Relaxed structures from a DFT study of these cases:
- MoO2Cl2 adsorbed on a full inhibitor layer of thiophene (bound by thiophene → C4H4S*; 2.6 per nm²) on bare Mo(110)
- the reaction MoO2Cl2 → MoOCl2* + O* at a full inhibitor layer of thiophene (bound by thiophene → C4H4S*; 2.6 per nm²) on bare Mo(110)
- MoO2Cl2 adsorbed on a full inhibitor layer of thiophene (bound by thiophene → C4H4S*; 2.6 per nm²), less one molecule per cell, on bare Mo(110)
- the reaction MoO2Cl2 → MoO2Cl* + Cl* at a full inhibitor layer of thiophene (bound by thiophene → C4H4S*; 2.6 per nm²), less one molecule per cell, on bare Mo(110)

They can include metastable forms and reference structures, such as a clean host or a free molecule. Learned potentials proposed many of the starting structures, and made any amorphous part.

A slab (C12Cl2H12Mo89O2S3), relaxed in r2SCAN+rVV10 with the first 44 atoms held:
120
Lattice="12.9631 0 0 -6.1003 11.8623 0 0 0 25" pbc="T T F"
Mo 6.482 0 6
Mo 9.15 0.539 6
Mo 11.819 1.078 6
Mo 1.525 1.618 6
Mo 4.194 2.157 6
Mo 6.863 2.696 6
Mo 9.532 3.235 6
Mo -0.762 3.774 6
Mo 1.906 4.314 6
Mo 4.575 4.853 6
Mo 7.244 5.392 6
Mo -3.05 5.931 6
Mo -0.381 6.47 6
Mo 2.288 7.01 6
Mo 4.957 7.549 6
Mo 7.625 8.088 6
Mo -2.669 8.627 6
Mo 0 9.166 6
Mo 2.669 9.706 6
Mo 5.338 10.245 6
Mo -4.957 10.784 6
Mo -2.288 11.323 6
Mo 0 0 8.223
Mo 2.669 0.539 8.223
Mo 5.338 1.078 8.223
Mo 8.007 1.618 8.223
Mo 10.676 2.157 8.223
Mo 0.381 2.696 8.223
Mo 3.05 3.235 8.223
Mo 5.719 3.774 8.223
Mo 8.388 4.314 8.223
Mo -1.906 4.853 8.223
Mo 0.763 5.392 8.223
Mo 3.431 5.931 8.223
Mo 6.1 6.47 8.223
Mo 8.769 7.01 8.223
Mo -1.525 7.549 8.223
Mo 1.144 8.088 8.223
Mo 3.813 8.627 8.223
Mo 6.482 9.166 8.223
Mo -3.813 9.706 8.223
Mo -1.144 10.245 8.223
Mo 1.525 10.784 8.223
Mo 4.194 11.323 8.223
Mo 9.148 0.547 10.41
Mo 1.492 1.633 10.405
Mo 9.528 3.239 10.432
Mo 4.568 4.855 10.428
Mo 2.303 7.01 10.447
Mo -2.643 8.624 10.448
Mo -0.003 9.169 10.401
Mo -4.941 10.783 10.424
Mo 6.463 0.022 10.454
Mo 11.823 1.064 10.475
Mo 4.176 2.174 10.472
Mo 6.877 2.701 10.455
Mo -0.783 3.763 10.509
Mo 1.885 4.305 10.46
Mo 7.24 5.375 10.495
Mo 9.904 5.92 10.461
Mo -0.387 6.469 10.462
Mo 4.959 7.541 10.456
Mo 7.603 8.095 10.48
Mo 2.659 9.721 10.497
Mo 5.334 10.238 10.472
Mo -2.302 11.316 10.464
Mo 12.906 0.03 12.577
Mo 2.583 0.596 12.574
Mo 7.988 1.628 12.577
Mo 0.774 5.422 12.577
Mo 3.395 5.899 12.593
Mo 8.779 7.027 12.56
Mo 6.5 9.173 12.592
Mo -1.132 10.239 12.575
Mo 5.364 0.996 12.671
Mo 10.602 2.084 12.654
Mo 0.389 2.721 12.738
Mo 3.076 3.216 12.653
Mo 5.639 3.708 12.672
Mo -1.914 4.862 12.729
Mo 6.125 6.39 12.709
Mo -1.547 7.591 12.671
Mo 1.109 8.114 12.695
Mo 3.878 8.514 12.663
Mo -3.874 9.724 12.738
Mo 1.592 10.724 12.658
Mo 4.084 11.252 12.746
Mo 8.417 4.295 12.757
O -2.172 9.123 13.991
C -0.756 1.489 14.124
C 7.243 3.068 14.127
C 2.726 7.356 14.138
O -0.637 11.545 14.222
H 7.536 2.041 14.534
Mo -2.583 11.167 14.479
H 12.558 0.515 14.578
S 0.264 4.317 14.634
S 8.231 5.941 14.608
H 2.875 6.329 14.587
C 1.623 9.523 14.708
S 4.453 9.901 14.696
C 2.751 10.509 14.661
C 11.068 1.975 14.857
C 10.66 3.341 14.934
C 6.105 3.543 14.873
C -1.493 4.523 14.874
C 6.479 6.098 14.89
C 1.75 8.088 14.861
Cl 2.907 1.709 14.967
C 5.701 4.906 14.982
H 0.768 9.935 15.24
Cl -4.714 10.073 15.172
H 10.476 1.272 15.443
H 5.495 2.832 15.427
H 9.684 3.491 15.386
H 4.721 5.035 15.436
H 2.615 11.324 15.374
H -1.764 5.337 15.542
H 6.193 6.939 15.516
H 1.1 7.596 15.583

A slab (C12H12Mo88S3), relaxed in r2SCAN+rVV10 with the first 44 atoms held:
115
Lattice="12.9631 0 0 -6.1003 11.8623 0 0 0 22.5" pbc="T T F"
Mo 6.482 0 6
Mo 9.15 0.539 6
Mo 11.819 1.078 6
Mo 1.525 1.618 6
Mo 4.194 2.157 6
Mo 6.863 2.696 6
Mo 9.532 3.235 6
Mo -0.762 3.774 6
Mo 1.906 4.314 6
Mo 4.575 4.853 6
Mo 7.244 5.392 6
Mo -3.05 5.931 6
Mo -0.381 6.47 6
Mo 2.288 7.01 6
Mo 4.957 7.549 6
Mo 7.625 8.088 6
Mo -2.669 8.627 6
Mo 0 9.166 6
Mo 2.669 9.706 6
Mo 5.338 10.245 6
Mo -4.957 10.784 6
Mo -2.288 11.323 6
Mo 0 0 8.223
Mo 2.669 0.539 8.223
Mo 5.338 1.078 8.223
Mo 8.007 1.618 8.223
Mo 10.676 2.157 8.223
Mo 0.381 2.696 8.223
Mo 3.05 3.235 8.223
Mo 5.719 3.774 8.223
Mo 8.388 4.314 8.223
Mo -1.906 4.853 8.223
Mo 0.763 5.392 8.223
Mo 3.431 5.931 8.223
Mo 6.1 6.47 8.223
Mo 8.769 7.01 8.223
Mo -1.525 7.549 8.223
Mo 1.144 8.088 8.223
Mo 3.813 8.627 8.223
Mo 6.482 9.166 8.223
Mo -3.813 9.706 8.223
Mo -1.144 10.245 8.223
Mo 1.525 10.784 8.223
Mo 4.194 11.323 8.223
Mo 6.464 0.016 10.442
Mo 9.145 0.55 10.419
Mo 1.515 1.593 10.44
Mo 9.529 3.233 10.435
Mo 4.573 4.869 10.422
Mo -2.663 8.631 10.429
Mo -0.017 9.186 10.421
Mo -4.944 10.769 10.425
Mo -2.294 11.326 10.446
Mo 11.827 1.064 10.478
Mo 4.195 2.165 10.465
Mo 6.882 2.703 10.463
Mo -0.781 3.755 10.504
Mo 1.894 4.293 10.455
Mo 7.244 5.372 10.507
Mo 9.897 5.918 10.461
Mo -0.385 6.48 10.465
Mo 2.297 7.021 10.46
Mo 4.955 7.536 10.452
Mo 7.605 8.084 10.482
Mo 2.657 9.711 10.489
Mo 5.337 10.246 10.472
Mo 12.945 0.033 12.639
Mo 2.654 0.547 12.571
Mo 5.29 0.989 12.575
Mo 7.936 1.619 12.591
Mo 3.045 3.201 12.58
Mo 0.792 5.399 12.579
Mo 3.385 5.923 12.593
Mo 8.849 7.114 12.595
Mo -1.5 7.575 12.583
Mo 6.515 9.208 12.573
Mo -3.826 9.742 12.579
Mo -1.187 10.231 12.578
Mo 10.619 2.079 12.666
Mo 5.612 3.747 12.685
Mo 8.414 4.306 12.745
Mo -1.912 4.822 12.72
Mo 6.138 6.399 12.711
Mo 3.887 8.54 12.658
Mo 1.547 10.73 12.651
Mo 4.074 11.267 12.724
Mo 0.432 2.692 12.788
Mo 1.07 8.125 12.755
C 7.223 3.075 14.114
C -0.739 1.48 14.15
C 2.748 7.406 14.152
H 7.524 2.054 14.536
H 12.536 0.474 14.588
S 8.218 5.945 14.577
H 2.907 6.386 14.605
C 2.756 10.554 14.641
S 0.331 4.305 14.664
C 1.624 9.573 14.724
S 4.463 9.939 14.684
C 11.089 1.978 14.877
C 6.096 3.558 14.876
C -1.432 4.515 14.874
C 6.465 6.116 14.876
C 1.775 8.136 14.883
C 10.708 3.349 14.966
C 5.696 4.918 14.994
H 0.796 9.969 15.31
H 2.634 11.38 15.342
H 5.477 2.843 15.417
H 9.733 3.517 15.415
H 10.48 1.28 15.452
H 4.723 5.047 15.463
H -1.714 5.36 15.5
H 6.192 6.957 15.508
H 1.148 7.642 15.623

A slab (C12Cl2H12Mo89O2S3), relaxed in r2SCAN+rVV10 with the first 44 atoms held:
120
Lattice="12.9631 0 0 -6.1003 11.8623 0 0 0 25" pbc="T T F"
Mo 6.482 0 6
Mo 9.15 0.539 6
Mo 11.819 1.078 6
Mo 1.525 1.618 6
Mo 4.194 2.157 6
Mo 6.863 2.696 6
Mo 9.532 3.235 6
Mo -0.762 3.774 6
Mo 1.906 4.314 6
Mo 4.575 4.853 6
Mo 7.244 5.392 6
Mo -3.05 5.931 6
Mo -0.381 6.47 6
Mo 2.288 7.01 6
Mo 4.957 7.549 6
Mo 7.625 8.088 6
Mo -2.669 8.627 6
Mo 0 9.166 6
Mo 2.669 9.706 6
Mo 5.338 10.245 6
Mo -4.957 10.784 6
Mo -2.288 11.323 6
Mo 0 0 8.223
Mo 2.669 0.539 8.223
Mo 5.338 1.078 8.223
Mo 8.007 1.618 8.223
Mo 10.676 2.157 8.223
Mo 0.381 2.696 8.223
Mo 3.05 3.235 8.223
Mo 5.719 3.774 8.223
Mo 8.388 4.314 8.223
Mo -1.906 4.853 8.223
Mo 0.763 5.392 8.223
Mo 3.431 5.931 8.223
Mo 6.1 6.47 8.223
Mo 8.769 7.01 8.223
Mo -1.525 7.549 8.223
Mo 1.144 8.088 8.223
Mo 3.813 8.627 8.223
Mo 6.482 9.166 8.223
Mo -3.813 9.706 8.223
Mo -1.144 10.245 8.223
Mo 1.525 10.784 8.223
Mo 4.194 11.323 8.223
Mo 9.153 0.542 10.418
Mo 1.496 1.634 10.406
Mo 6.883 2.69 10.44
Mo 9.512 3.225 10.416
Mo 4.579 4.872 10.415
Mo -0.375 6.488 10.427
Mo 4.961 7.536 10.449
Mo -0.001 9.173 10.408
Mo -4.955 10.79 10.41
Mo -2.292 11.328 10.449
Mo 0.359 11.859 10.447
Mo 11.814 1.066 10.48
Mo 4.198 2.176 10.478
Mo -0.794 3.786 10.49
Mo 1.909 4.315 10.464
Mo 7.251 5.372 10.5
Mo 9.88 5.937 10.48
Mo 2.281 6.997 10.482
Mo 7.628 8.094 10.504
Mo -2.65 8.647 10.469
Mo 2.665 9.702 10.485
Mo 5.352 10.241 10.458
Mo 2.629 0.517 12.531
Mo 12.951 0.015 12.621
Mo 5.296 1.102 12.62
Mo 7.974 1.606 12.578
Mo 0.438 2.649 12.641
Mo 3.063 3.257 12.61
Mo 5.638 3.774 12.641
Mo -1.878 4.782 12.619
Mo 3.41 5.923 12.589
Mo 8.775 7.045 12.648
Mo -1.456 7.616 12.589
Mo 3.914 8.543 12.634
Mo 6.513 9.217 12.579
Mo 1.587 10.718 12.631
Mo 10.632 2.129 12.723
Mo 0.65 5.331 12.731
Mo 6.138 6.405 12.716
Mo -3.808 9.764 12.724
Mo -1.091 10.273 12.688
Mo 4.093 11.268 12.717
Mo 8.364 4.279 12.751
Mo 1.104 8.08 12.753
C -0.669 1.481 14.148
C 7.158 2.976 14.101
C 2.797 7.377 14.137
O 3.729 1.329 14.157
H 7.481 1.957 14.513
H 12.556 0.508 14.648
C -0.746 4.63 14.648
S 8.017 5.821 14.594
H 2.982 6.37 14.604
Cl -2.928 8.153 14.559
C 2.829 10.538 14.623
C -1.846 3.626 14.728
S 0.963 4.033 14.704
C 1.706 9.555 14.719
S 4.539 9.917 14.652
O -1.102 10.525 14.701
Mo -2.72 11.353 14.721
C 11.298 2.195 14.87
C 6.006 3.405 14.864
C 6.263 5.961 14.883
C 1.845 8.123 14.88
C 5.553 4.73 15.028
H 5.391 2.646 15.344
H 10.268 3.999 15.296
H -0.892 5.472 15.325
H 0.866 9.956 15.278
H 2.716 11.357 15.333
H 4.577 4.81 15.502
H 5.986 6.781 15.543
H 10.686 1.689 15.616
H 1.224 7.644 15.635
Cl -4.319 11.138 16.359
